Relaxed structures: Ag9In4 with Sn on 3 of 16 In sites

The cell and atoms relaxed within their starting symmetry. The learned potential PET-MAD chose the sites of any additives.

The crystal (Ag36In13Sn3), relaxed in r2SCAN:
{"group": "R3m", "cell": {"a": 14.098, "c": 17.187}, "sites": [["Ag", "3a", 0, 0, 0.1745], ["Ag", "3a", 0, 0, 0.6703], ["Ag", "3a", 0, 0, 0.8929], ["Ag", "9b", 0.0691, 0.1381, 0.034], ["Ag", "9b", 0.0945, 0.5473, 0.5481], ["Ag", "9b", 0.0974, 0.5487, 0.045], ["Ag", "9b", 0.1014, 0.5507, 0.3666], ["Ag", "9b", 0.1931, 0.0966, 0.2782], ["Ag", "9b", 0.214, 0.4281, 0.2838], ["Ag", "9b", 0.2147, 0.4293, 0.785], ["Ag", "9b", 0.2174, 0.4349, 0.6094], ["Ag", "9b", 0.2201, 0.4402, 0.1096], ["Ag", "18c", 0.0082, 0.3579, 0.18], ["In", "3a", 0, 0, 0.3765], ["In", "9b", 0.0806, 0.1611, 0.5388], ["In", "9b", 0.1058, 0.5529, 0.8615], ["In", "18c", 0.0129, 0.3695, 0.6805], ["Sn", "9b", 0.1905, 0.0952, 0.7811]]}
